Relaxed structures from a DFT study of NH3 adsorbed on Rh(111)

They can include metastable forms and reference structures, such as a clean host or a free molecule. Learned potentials proposed many of the starting structures, and made any amorphous part.

A slab (H3NRh64), relaxed in rev-vdW-DF2 with the first 32 atoms held:
68
Lattice="10.7803 0 0 -5.3901 9.336 0 0 0 22.5" pbc="T T F"
Rh 0 1.556 6
Rh 2.695 1.556 6
Rh 5.39 1.556 6
Rh 8.085 1.556 6
Rh -1.347 3.89 6
Rh 1.347 3.89 6
Rh 4.043 3.89 6
Rh 6.738 3.89 6
Rh -2.695 6.224 6
Rh 0 6.224 6
Rh 2.695 6.224 6
Rh 5.39 6.224 6
Rh -4.043 8.558 6
Rh -1.348 8.558 6
Rh 1.348 8.558 6
Rh 4.043 8.558 6
Rh 1.347 0.778 8.2
Rh 4.043 0.778 8.2
Rh 6.738 0.778 8.2
Rh 9.433 0.778 8.2
Rh 0 3.112 8.2
Rh 2.695 3.112 8.2
Rh 5.39 3.112 8.2
Rh 8.085 3.112 8.2
Rh -1.347 5.446 8.2
Rh 1.347 5.446 8.2
Rh 4.043 5.446 8.2
Rh 6.738 5.446 8.2
Rh -2.695 7.78 8.2
Rh 0 7.78 8.2
Rh 2.695 7.78 8.2
Rh 5.39 7.78 8.2
Rh -0.002 0.005 10.363
Rh 2.69 0.014 10.386
Rh 5.381 0.005 10.363
Rh 8.08 0.003 10.365
Rh -1.349 2.337 10.363
Rh 1.351 2.332 10.386
Rh 4.027 2.331 10.386
Rh 6.729 2.338 10.364
Rh -0.004 4.668 10.363
Rh 2.69 4.668 10.363
Rh 5.383 4.668 10.363
Rh 8.08 4.671 10.366
Rh -4.046 7.007 10.363
Rh -1.355 7.008 10.364
Rh 1.342 7.006 10.365
Rh 4.037 7.005 10.366
Rh -0.028 1.559 12.528
Rh 5.402 1.559 12.526
Rh 8.078 1.562 12.531
Rh -1.358 3.896 12.533
Rh 1.33 3.914 12.526
Rh 4.041 3.908 12.525
Rh 6.731 3.896 12.533
Rh -2.704 6.227 12.533
Rh -0.009 6.229 12.531
Rh 2.688 6.23 12.532
Rh 5.383 6.228 12.533
Rh -4.06 8.549 12.524
Rh -1.345 8.547 12.527
Rh 1.341 8.562 12.533
Rh 4.034 8.562 12.532
Rh 2.689 1.56 12.641
N 2.669 1.566 14.782
H 2.433 0.63 15.129
H 3.593 1.83 15.139
H 1.974 2.235 15.128
